Relaxed structures from a DFT study of these cases:
- Cl on S's site with added H near the interface of amorphous HfO2 on monolayer MoS2
- Cl on S's site near the interface of amorphous HfO2 on monolayer MoS2

They can include metastable forms and reference structures, such as a clean host or a free molecule. Learned potentials proposed many of the starting structures, and made any amorphous part.

A periodic cell (ClH9Hf46Mo16O96S31, charge -2), relaxed in r2SCAN+rVV10:
199
Lattice="12.6898 0 0 0 10.9897 0 0 0 19.6023" pbc="T T T"
S 7.949 1.473 1.374
S 11.117 6.932 1.435
S 0.049 9.717 1.447
S 6.345 9.658 1.446
S 9.542 9.711 1.426
S 1.63 1.461 1.534
S 11.141 1.48 1.45
S 0.035 4.205 1.483
S 6.278 4.188 1.532
S 9.521 4.187 1.46
S 7.892 6.915 1.465
S 1.61 6.973 1.505
S 3.194 9.762 1.539
S 4.729 1.489 1.563
S 3.199 4.206 1.588
S 4.726 6.984 1.566
Mo 6.407 0.522 2.887
Mo 12.677 0.541 3.033
Mo 9.519 0.562 2.956
Mo 7.928 3.267 3.002
Mo 11.108 3.3 3.027
Mo 0.005 6.044 3.029
Mo 9.512 6.028 2.995
Mo 7.933 8.77 2.988
Mo 11.13 8.783 2.969
Mo 3.172 0.582 3.146
Mo 1.576 3.299 3.094
Mo 6.328 6.035 3.072
Mo 3.161 6.064 3.108
Mo 1.593 8.807 3.054
Mo 4.78 8.817 3.079
Mo 4.74 3.279 3.165
S 7.903 1.431 4.522
S 11.077 6.963 4.532
S 9.53 9.699 4.492
S 1.503 1.456 4.623
S 11.046 1.453 4.576
S 6.394 4.206 4.627
S 9.501 4.205 4.565
S 12.657 4.232 4.608
S 1.555 6.979 4.625
S 4.775 6.983 4.645
S 7.947 6.964 4.576
S 3.171 9.697 4.647
S 12.674 9.69 4.565
S 6.385 9.769 4.572
S 3.141 4.25 4.679
Cl 4.496 1.615 5.02
H 8.958 10.245 6.646
H 11.379 7.368 6.832
H 7.377 2.449 7.096
O 2.402 1.939 7.269
O 12.149 2.536 7.297
H 6.252 5.435 7.334
O 11.888 10.587 7.269
O 12.175 7.463 7.374
O 9.148 10.85 7.371
O 6.594 6.317 7.549
O 3.525 6.696 7.524
Hf 10.773 1.21 7.588
H 8.507 2.649 7.639
O 1.505 4.739 7.602
O 5.115 3.944 7.66
O 4.217 9.718 7.867
O 1.816 9.668 8.015
O 9.431 2.794 8.061
Hf 3.466 4.841 8.206
Hf 2.939 0.391 8.34
O 4.958 1.015 8.298
Hf 1.04 2.823 8.376
O 11.037 4.994 8.413
O 7.484 8.994 8.447
Hf 12.55 9.237 8.449
Hf 6.183 2.587 8.579
Hf 0.074 5.813 8.604
Hf 3.196 8.16 8.726
Hf 5.885 10.183 8.879
Hf 7.128 7.077 9.228
O 1.25 7.461 9.164
O 7.373 0.654 9.271
O 0.963 1.078 9.338
O 9.001 6.359 9.407
O 10.601 8.778 9.389
Hf 9.036 10.072 9.386
O 10.512 0.614 9.491
O 2.986 3.237 9.538
O 7.395 4.238 9.478
Hf 9.533 4.313 9.537
O 5.221 8.049 9.622
O 0.674 4.242 10.028
O 3.512 5.683 10.075
O 3.062 0.104 10.349
O 0.357 9.661 10.408
O 12.091 6.518 10.466
O 5.815 2.513 10.596
O 11.099 3.158 10.574
O 8.348 8.521 10.821
O 5.687 10.549 10.81
Hf 10.103 7.295 10.918
O 3.004 8.246 10.896
O 6.47 6.18 11.022
O 8.502 2.639 11.082
Hf 1.073 0.473 11.232
Hf 0.797 7.879 11.235
Hf 10.241 1.547 11.32
Hf 2.701 4.05 11.344
O 8.811 10.913 11.302
Hf 7.02 1.064 11.391
O 10.158 5.291 11.389
Hf 4.571 6.832 11.386
Hf 6.768 4.131 11.487
Hf 12.086 4.67 11.65
Hf 3.945 10.089 11.859
O 1.392 5.561 11.991
O 1.687 2.306 12.075
O 11.523 8.23 12.128
O 11.969 0.748 12.243
O 4.742 4.488 12.152
O 5.239 8.543 12.469
O 1.987 10.232 12.538
Hf 8.165 9.295 12.737
O 6.726 2.448 13.048
O 8.08 4.683 13.022
O 9.174 7.382 12.973
O 4.418 0.511 13.11
O 1.379 7.906 13.11
O 7.066 10.896 13.166
O 9.736 1.681 13.315
O 3.665 6.612 13.257
O 12.227 3.593 13.378
O 9.855 9.825 13.526
O 2.683 4.046 13.621
O 12.1 6.163 13.697
Hf 1.692 6.089 14.034
Hf 1.241 2.605 14.136
Hf 10.954 7.947 14.051
Hf 11.088 0.348 14.161
O 5.935 5.998 14.195
Hf 8.441 3.014 14.253
Hf 5.807 0.885 14.431
Hf 4.535 4.516 14.402
Hf 7.977 6.281 14.384
Hf 4.998 7.828 14.36
O 7.149 8.334 14.417
Hf 1.514 9.462 14.429
O 12.159 9.577 14.572
O 1.619 0.548 14.681
O 3.471 9.098 14.863
O 4.697 2.534 15.078
O 9.92 6.196 15.142
Hf 11.476 4.787 15.201
O 12.361 1.77 15.348
O 0.847 4.558 15.331
O 1.288 7.533 15.442
O 7.453 1.789 15.53
O 10.097 3.281 15.46
O 7.74 4.528 15.494
O 3.3 5.739 15.525
O 5.65 10.257 15.63
O 10.098 0.539 15.833
O 9.83 8.731 15.9
O 2.189 2.609 16.096
O 5.172 7.788 16.394
O 11.907 6.535 16.477
O 7.773 6.923 16.475
O 5.22 4.506 16.569
Hf 7.026 8.893 16.615
Hf 1.211 0.733 16.726
O 1.561 9.686 16.682
Hf 3.823 9.515 16.867
Hf 11.15 2.092 17.043
Hf 4.168 2.492 17.055
Hf 10.084 7.13 17.119
O 11.758 4.08 17.174
O 8.002 10.539 17.18
O 3.282 0.543 17.265
Hf 1.155 3.993 17.302
Hf 7.134 5.065 17.317
Hf 0.741 7.732 17.296
O 12.001 0.132 17.41
Hf 10.18 10.197 17.393
Hf 7.683 1.563 17.499
Hf 3.731 5.987 17.461
O 2.989 7.915 17.818
O 5.729 1.585 17.866
O 1.548 5.925 17.884
O 11.509 8.491 17.948
O 0.485 2.218 18.016
O 3.179 3.998 18.047
O 7.778 3.44 18.128
O 5.568 9.482 18.132
O 9.685 1.277 18.2
O 9.1 5.657 18.21
O 8.829 8.505 18.253
O 5.604 6.034 18.505
H 5.759 10.349 18.52
H 9.473 4.899 18.676
H 5.742 6.706 19.185
H 8.673 8.322 19.187

A periodic cell (ClH9Hf46Mo16O96S31, charge -1, net moment 1 μB), relaxed in r2SCAN+rVV10:
199
Lattice="12.6898 0 0 0 10.9897 0 0 0 19.6023" pbc="T T T"
S 7.616 1.427 1.422
S 1.29 1.387 1.536
S 9.244 4.124 1.527
S 12.395 4.116 1.532
S 2.832 4.151 1.511
S 6.061 4.166 1.468
S 1.279 6.889 1.496
S 4.43 6.927 1.517
S 7.644 6.914 1.467
S 10.821 6.87 1.473
S 2.872 9.668 1.518
S 6.04 9.692 1.537
S 9.256 9.709 1.526
S 12.421 9.652 1.493
S 4.452 1.396 1.586
S 10.806 1.391 1.587
Mo 4.465 3.303 3.002
Mo 6.059 5.997 3.028
Mo 9.218 5.987 3.039
Mo 7.642 8.731 3.031
Mo 10.864 8.692 3.032
Mo 12.424 0.448 3.099
Mo 2.821 0.471 3.113
Mo 6.146 0.565 3.079
Mo 9.097 0.581 3.096
Mo 1.284 3.215 3.11
Mo 7.62 3.216 3.058
Mo 10.814 3.242 3.114
Mo 2.863 5.98 3.062
Mo 12.392 5.966 3.062
Mo 1.289 8.708 3.058
Mo 4.441 8.741 3.071
S 9.238 9.638 4.549
S 2.912 4.15 4.632
S 6.042 4.172 4.594
S 9.196 4.172 4.624
S 1.292 6.878 4.622
S 4.477 6.894 4.598
S 7.636 6.912 4.586
S 10.794 6.885 4.598
S 2.847 9.609 4.629
S 12.407 9.595 4.612
S 6.088 9.659 4.593
S 1.252 1.387 4.662
S 10.781 1.382 4.674
S 7.608 1.486 4.747
S 12.399 4.164 4.657
Cl 4.421 1.245 4.928
H 4.769 9.243 6.589
H 8.989 10.154 6.635
H 11.433 7.337 6.812
H 9.013 3.366 7.117
O 2.481 1.982 7.189
H 6.347 5.442 7.378
O 12.217 7.432 7.377
O 9.245 10.731 7.369
O 12.047 10.708 7.394
Hf 10.783 1.196 7.509
O 4.506 9.531 7.476
O 12.159 2.539 7.643
O 6.653 6.336 7.598
O 3.648 6.68 7.624
O 1.632 4.679 7.679
O 5.35 3.859 7.757
O 8.985 2.826 7.928
O 1.978 9.648 7.893
Hf 3.143 0.377 8.05
O 5.162 1.03 8.133
Hf 3.652 4.792 8.206
O 11.064 4.952 8.372
Hf 12.685 9.209 8.417
Hf 1.218 2.78 8.476
O 7.49 9.032 8.493
Hf 6.601 2.588 8.636
Hf 0.133 5.765 8.563
Hf 3.276 8.19 8.781
Hf 5.925 10.271 8.942
O 1.339 7.44 9.114
O 7.46 0.687 9.236
Hf 7.183 7.114 9.269
O 10.442 0.746 9.425
O 1.594 0.996 9.446
O 9.094 6.411 9.394
O 10.719 8.855 9.386
Hf 9.089 10.078 9.382
O 7.463 4.351 9.538
O 3.107 3.239 9.551
Hf 9.594 4.399 9.585
O 5.267 8.016 9.669
O 3.856 10.377 9.75
O 0.757 4.207 10.078
O 3.606 5.63 10.085
O 12.15 6.505 10.396
O 0.509 9.653 10.356
O 5.929 2.514 10.51
O 11.137 3.215 10.589
O 8.458 8.543 10.812
Hf 10.192 7.359 10.911
O 3.051 8.143 10.932
O 6.121 10.381 10.932
O 8.543 2.669 11.025
O 6.576 6.221 11.095
Hf 0.887 7.815 11.208
Hf 1.07 0.46 11.298
Hf 10.268 1.593 11.298
Hf 2.735 4.069 11.331
O 8.87 10.953 11.301
O 10.212 5.345 11.387
Hf 4.638 6.763 11.406
Hf 7.097 1.096 11.49
Hf 6.826 4.173 11.534
Hf 12.139 4.707 11.671
Hf 4.198 9.994 11.718
O 1.445 5.64 11.963
O 1.748 2.294 12.061
O 4.814 4.504 12.149
O 11.633 8.237 12.097
O 11.99 0.74 12.181
O 2.25 10.349 12.392
O 5.313 8.502 12.489
Hf 8.208 9.331 12.728
O 4.721 0.551 12.839
O 6.789 2.522 13.044
O 8.17 4.705 13.029
O 9.251 7.428 12.972
O 1.468 7.993 13.074
O 7.284 0.006 13.309
O 9.794 1.745 13.289
O 3.719 6.603 13.27
O 12.295 3.611 13.364
O 9.931 9.841 13.485
O 2.726 4.089 13.588
O 12.168 6.189 13.667
Hf 1.745 6.145 14.029
Hf 11.027 7.996 14.044
Hf 1.308 2.645 14.129
Hf 11.117 0.384 14.152
O 6.005 5.998 14.187
Hf 8.5 3.051 14.297
Hf 5.858 0.911 14.431
Hf 4.579 4.547 14.414
Hf 8.051 6.324 14.384
Hf 5.047 7.812 14.387
O 7.192 8.358 14.412
Hf 1.614 9.521 14.386
O 12.253 9.647 14.497
O 1.71 0.595 14.607
O 3.546 9.132 14.847
O 4.712 2.538 15.039
O 9.992 6.236 15.133
Hf 11.539 4.83 15.203
O 12.426 1.78 15.324
O 0.91 4.606 15.317
O 1.328 7.595 15.403
O 7.466 1.843 15.548
O 10.172 3.309 15.454
O 7.822 4.58 15.502
O 3.356 5.789 15.525
O 5.675 10.301 15.631
O 10.139 0.576 15.807
O 9.95 8.762 15.871
O 2.236 2.648 16.076
O 5.226 7.811 16.398
O 5.279 4.524 16.539
O 11.977 6.566 16.463
O 7.849 6.972 16.473
Hf 7.074 8.925 16.622
O 1.619 9.733 16.619
Hf 1.257 0.773 16.692
Hf 3.88 9.567 16.862
Hf 11.204 2.125 17.035
Hf 4.22 2.53 17.044
Hf 10.16 7.166 17.125
O 8.059 10.571 17.133
O 3.324 0.581 17.239
O 11.82 4.114 17.16
Hf 1.213 4.032 17.294
Hf 7.2 5.102 17.326
Hf 0.805 7.777 17.28
O 12.056 0.162 17.374
Hf 10.238 10.233 17.374
Hf 7.707 1.584 17.528
Hf 3.785 6.033 17.472
O 3.026 7.965 17.787
O 5.756 1.627 17.871
O 1.611 5.966 17.861
O 11.588 8.522 17.938
O 0.538 2.246 17.985
O 3.237 4.037 18.025
O 7.832 3.466 18.112
O 5.629 9.476 18.13
O 9.735 1.301 18.175
O 9.16 5.686 18.198
O 8.923 8.562 18.239
O 5.662 6.064 18.492
H 9.522 4.957 18.718
H 5.818 10.265 18.657
H 5.814 6.671 19.227
H 8.821 8.5 19.199

A periodic cell (ClH9Hf46Mo16O96S31, charge -1, net moment 1 μB), relaxed in r2SCAN+rVV10:
199
Lattice="12.6898 0 0 0 10.9897 0 0 0 19.6023" pbc="T T T"
S 4.558 1.54 1.438
S 6.193 4.275 1.449
S 7.758 7.017 1.45
S 10.942 6.981 1.443
S 3.017 9.755 1.432
S 12.547 9.774 1.438
S 1.402 1.518 1.456
S 7.678 1.476 1.539
S 10.939 1.533 1.503
S 9.361 4.226 1.494
S 12.53 4.244 1.485
S 2.99 4.282 1.476
S 1.422 7.003 1.456
S 4.577 7.052 1.505
S 9.369 9.792 1.458
S 6.176 9.881 1.573
Mo 3.001 0.59 2.952
Mo 9.369 0.59 3.039
Mo 12.525 0.593 3.031
Mo 1.43 3.338 3.046
Mo 4.613 3.361 2.951
Mo 7.752 3.354 3.037
Mo 3.004 6.103 3.036
Mo 6.181 6.108 3.017
Mo 9.341 6.087 3.01
Mo 12.533 6.089 3.019
Mo 1.431 8.835 2.997
Mo 7.797 8.831 3.014
Mo 10.963 8.832 2.977
Mo 4.586 8.87 3.049
Mo 10.945 3.352 3.068
Mo 6.011 0.713 3.156
S 10.928 7.009 4.54
S 9.381 9.72 4.53
S 12.546 9.725 4.54
S 1.456 1.49 4.562
S 7.77 1.527 4.614
S 10.923 1.497 4.625
S 3.056 4.233 4.584
S 6.165 4.263 4.575
S 9.336 4.275 4.6
S 12.545 4.277 4.602
S 1.427 7.016 4.584
S 4.6 7.022 4.585
S 7.767 7.011 4.574
S 3.002 9.781 4.576
S 6.201 9.756 4.61
Cl 4.782 1.408 5.298
H 8.953 10.111 6.643
H 11.39 7.351 6.789
H 8.987 3.4 7.148
H 5.082 1.163 7.212
O 2.468 1.964 7.305
H 6.298 5.434 7.304
O 11.897 10.619 7.304
O 12.044 2.547 7.415
O 12.153 7.44 7.381
O 9.126 10.739 7.358
Hf 10.719 1.148 7.481
O 1.593 4.7 7.65
O 6.707 6.275 7.553
O 3.659 6.543 7.634
O 5.365 3.799 7.823
O 8.914 2.838 7.942
O 4.256 9.755 7.887
O 1.842 9.658 7.959
O 5.146 1.071 8.199
Hf 2.91 0.371 8.35
Hf 3.608 4.651 8.263
Hf 1.029 2.814 8.388
O 11.019 4.932 8.374
Hf 12.587 9.204 8.425
O 7.545 8.91 8.494
Hf 0.101 5.765 8.58
Hf 3.236 8.122 8.646
Hf 6.723 2.659 8.7
Hf 5.961 10.092 8.864
O 1.297 7.426 9.097
O 7.426 0.624 9.226
O 1.01 1.029 9.311
Hf 7.196 6.957 9.277
O 10.409 0.708 9.405
O 9.122 6.405 9.43
O 10.681 8.825 9.428
Hf 9.073 10.034 9.392
O 2.969 3.167 9.607
O 7.46 4.437 9.583
Hf 9.616 4.378 9.633
O 5.292 8.029 9.581
O 0.593 4.212 9.96
O 3.687 5.525 10.145
O 3.142 0.133 10.336
O 12.157 6.512 10.445
O 0.439 9.636 10.369
O 5.938 2.52 10.504
O 11.102 3.167 10.615
O 3.05 8.245 10.78
O 5.749 10.531 10.772
O 8.516 2.608 10.938
O 8.419 8.505 10.861
Hf 10.193 7.329 10.965
O 6.488 6.192 11.131
Hf 1.13 0.467 11.226
Hf 0.867 7.867 11.2
Hf 10.278 1.526 11.299
Hf 4.599 6.915 11.327
O 8.833 10.903 11.301
Hf 7.059 1.024 11.424
Hf 2.885 3.983 11.441
O 10.235 5.315 11.411
Hf 6.809 4.131 11.593
Hf 12.175 4.655 11.67
Hf 4.009 10.14 11.878
O 1.484 5.455 11.972
O 1.76 2.263 12.098
O 11.629 8.224 12.144
O 12.007 0.712 12.183
O 4.845 4.236 12.272
O 5.226 8.567 12.491
O 2.054 10.213 12.513
Hf 8.231 9.262 12.773
O 4.544 0.588 13.042
O 6.844 2.407 13.028
O 8.187 4.639 13.034
O 9.265 7.364 13.002
O 1.496 7.867 13.062
O 3.735 6.527 13.155
O 7.116 10.853 13.188
O 9.779 1.672 13.277
O 12.299 3.553 13.382
O 9.932 9.804 13.515
O 2.751 4.008 13.68
O 12.18 6.124 13.664
Hf 1.768 6.054 14.017
Hf 11.15 0.336 14.145
Hf 11.04 7.918 14.082
Hf 1.309 2.566 14.157
O 6.008 5.923 14.177
Hf 8.521 2.983 14.301
Hf 8.043 6.257 14.402
Hf 5.017 7.725 14.352
O 7.173 8.284 14.401
Hf 1.586 9.426 14.415
Hf 5.886 0.85 14.476
Hf 4.615 4.449 14.456
O 12.234 9.573 14.55
O 1.697 0.513 14.675
O 3.545 9.075 14.851
O 4.76 2.47 15.115
O 9.986 6.139 15.141
Hf 11.552 4.753 15.193
O 12.423 1.73 15.343
O 0.923 4.542 15.341
O 1.334 7.512 15.403
O 7.51 1.752 15.543
O 10.175 3.238 15.458
O 7.79 4.499 15.504
O 3.419 5.812 15.48
O 5.69 10.266 15.688
O 10.161 0.506 15.809
O 9.918 8.677 15.874
O 2.236 2.569 16.11
O 11.973 6.522 16.431
O 5.231 7.763 16.363
O 7.84 6.888 16.468
O 5.273 4.476 16.571
Hf 7.074 8.845 16.632
Hf 1.262 0.693 16.726
O 1.625 9.65 16.657
Hf 3.894 9.491 16.873
Hf 11.205 2.056 17.048
Hf 4.213 2.439 17.09
Hf 10.156 7.087 17.122
O 8.069 10.495 17.132
O 11.81 4.058 17.165
O 3.327 0.504 17.288
Hf 1.204 3.961 17.312
Hf 7.196 5.029 17.337
Hf 0.807 7.708 17.28
O 12.056 0.089 17.392
Hf 10.239 10.159 17.375
Hf 7.723 1.505 17.53
Hf 3.79 5.968 17.459
O 3.045 7.887 17.792
O 5.781 1.567 17.881
O 1.608 5.9 17.85
O 11.577 8.447 17.935
O 0.514 2.182 18.002
O 3.232 3.979 18.027
O 7.859 3.393 18.103
O 9.737 1.214 18.191
O 9.147 5.635 18.218
O 8.903 8.481 18.237
O 5.647 9.33 18.165
O 5.661 6.034 18.484
H 9.509 4.903 18.735
H 5.845 10.043 18.789
H 5.794 6.691 19.181
H 8.756 8.296 19.173

A periodic cell (ClH9Hf46Mo16O96S31, charge -1, net moment 1 μB), relaxed in r2SCAN+rVV10:
199
Lattice="12.6898 0 0 0 10.9897 0 0 0 19.6023" pbc="T T T"
S 7.621 1.361 1.533
S 2.85 4.136 1.521
S 6.074 4.147 1.473
S 9.251 4.107 1.515
S 12.419 4.106 1.527
S 1.299 6.881 1.502
S 4.447 6.9 1.526
S 7.648 6.894 1.487
S 10.828 6.868 1.485
S 12.418 9.639 1.501
S 2.884 9.661 1.531
S 9.237 9.659 1.526
S 1.314 1.363 1.562
S 4.461 1.382 1.605
S 10.828 1.381 1.557
S 6.06 9.661 1.552
Mo 4.486 3.287 3.012
Mo 6.069 5.973 3.043
Mo 9.23 5.962 3.04
Mo 10.828 8.703 3.043
Mo 2.865 0.446 3.143
Mo 6.066 0.45 3.141
Mo 12.407 0.448 3.104
Mo 9.222 0.468 3.095
Mo 1.299 3.199 3.115
Mo 7.645 3.217 3.057
Mo 10.827 3.223 3.097
Mo 2.875 5.966 3.074
Mo 12.409 5.958 3.06
Mo 1.3 8.698 3.066
Mo 4.47 8.719 3.08
Mo 7.649 8.706 3.068
S 7.653 1.408 4.649
S 2.92 4.133 4.64
S 6.065 4.146 4.606
S 9.221 4.147 4.623
S 12.406 4.152 4.649
S 1.297 6.869 4.632
S 4.486 6.873 4.617
S 7.653 6.872 4.606
S 10.804 6.871 4.592
S 9.245 9.594 4.615
S 12.405 9.583 4.615
S 1.266 1.365 4.668
S 10.799 1.379 4.652
S 2.868 9.578 4.656
S 6.073 9.58 4.653
Cl 4.472 1.233 4.885
H 6.834 10.899 6.892
H 11.237 7.469 7
H 8.223 10.82 7.059
O 2.431 2.048 7.204
H 9.077 3.439 7.157
O 12.021 2.595 7.326
O 11.905 10.672 7.269
H 6.284 5.471 7.407
O 12.127 7.531 7.369
O 9.182 10.775 7.359
O 6.743 6.322 7.527
Hf 10.706 1.18 7.564
O 1.556 4.771 7.593
O 3.596 6.633 7.597
O 5.305 3.934 7.76
O 4.278 9.83 7.807
O 8.968 2.842 7.917
O 1.888 9.792 7.979
Hf 3.561 4.743 8.25
Hf 3.065 0.553 8.329
O 5.069 1.202 8.311
Hf 0.992 2.865 8.33
O 11.011 5.002 8.354
Hf 12.653 9.302 8.415
O 7.573 8.972 8.543
Hf 6.561 2.632 8.644
Hf 0.091 5.839 8.565
Hf 3.261 8.23 8.632
Hf 6.028 10.335 8.599
O 1.296 7.519 9.065
O 7.521 0.775 9.248
O 1.003 1.132 9.305
Hf 7.185 7.062 9.256
O 9.101 6.422 9.449
O 10.708 8.839 9.422
Hf 9.116 10.057 9.409
O 10.513 0.698 9.471
O 7.46 4.406 9.549
O 5.25 7.97 9.537
O 2.961 3.197 9.559
Hf 9.597 4.399 9.614
O 0.593 4.274 9.903
O 3.669 5.555 10.141
O 3.125 0.214 10.32
O 0.435 9.711 10.372
O 5.933 2.572 10.52
O 12.191 6.549 10.452
O 11.131 3.191 10.575
O 5.786 10.588 10.656
O 3.059 8.309 10.765
O 8.466 8.538 10.876
O 8.566 2.686 11.028
Hf 10.211 7.346 10.95
O 6.513 6.227 11.111
Hf 1.161 0.522 11.198
Hf 0.882 7.94 11.175
Hf 10.296 1.579 11.326
Hf 4.623 6.95 11.283
O 8.864 10.946 11.308
Hf 7.061 1.051 11.376
Hf 2.926 3.998 11.419
O 10.261 5.333 11.397
Hf 6.851 4.167 11.552
Hf 12.201 4.675 11.63
Hf 4.078 10.194 11.774
O 1.513 5.445 11.964
O 1.776 2.317 12.087
O 11.647 8.268 12.136
O 12.045 0.772 12.217
O 4.875 4.291 12.264
O 5.26 8.604 12.453
O 2.106 10.254 12.483
Hf 8.277 9.313 12.76
O 4.568 0.63 12.991
O 6.859 2.441 13.032
O 8.201 4.694 13.04
O 9.298 7.4 13.008
O 1.514 7.895 13.034
O 3.765 6.574 13.162
O 7.126 10.879 13.152
O 9.816 1.7 13.314
O 12.309 3.59 13.373
O 9.972 9.847 13.526
O 2.789 4.035 13.67
O 12.208 6.163 13.658
Hf 1.8 6.084 13.988
Hf 11.198 0.366 14.141
Hf 1.331 2.611 14.135
Hf 11.082 7.951 14.063
O 6.034 5.979 14.203
Hf 8.543 3.025 14.27
Hf 5.052 7.787 14.31
Hf 5.904 0.906 14.415
Hf 4.647 4.492 14.429
Hf 8.073 6.299 14.394
O 7.21 8.337 14.394
Hf 1.63 9.472 14.365
O 12.278 9.6 14.557
O 1.726 0.558 14.66
O 3.576 9.117 14.837
O 4.795 2.52 15.112
O 10.013 6.178 15.144
Hf 11.579 4.788 15.17
O 0.948 4.571 15.32
O 12.461 1.771 15.353
O 1.392 7.549 15.377
O 7.533 1.795 15.526
O 10.196 3.28 15.466
O 7.83 4.539 15.511
O 3.431 5.807 15.488
O 5.729 10.32 15.65
O 10.198 0.547 15.819
O 9.942 8.727 15.881
O 2.28 2.608 16.104
O 5.263 7.819 16.348
O 12.011 6.567 16.407
O 7.869 6.947 16.477
O 5.309 4.511 16.598
Hf 7.1 8.91 16.574
O 1.663 9.692 16.643
Hf 1.296 0.733 16.711
Hf 3.915 9.527 16.839
Hf 11.237 2.103 17.038
Hf 4.253 2.478 17.081
Hf 10.193 7.125 17.108
O 11.849 4.102 17.161
Hf 0.848 7.747 17.24
O 8.094 10.539 17.171
O 3.362 0.545 17.286
Hf 1.244 3.999 17.288
Hf 7.219 5.082 17.324
O 12.091 0.138 17.415
Hf 3.821 5.999 17.443
Hf 10.279 10.197 17.359
Hf 7.76 1.565 17.493
O 1.644 5.938 17.849
O 3.086 7.928 17.797
O 5.816 1.586 17.911
O 11.631 8.481 17.93
O 0.566 2.229 18.012
O 3.269 4.01 18.046
O 7.843 3.446 18.139
O 5.673 9.447 18.133
O 9.759 1.293 18.195
O 9.192 5.667 18.221
O 8.981 8.519 18.256
O 5.694 6.122 18.498
H 5.868 10.309 18.532
H 9.567 4.88 18.633
H 5.856 6.934 18.994
H 8.857 8.349 19.195
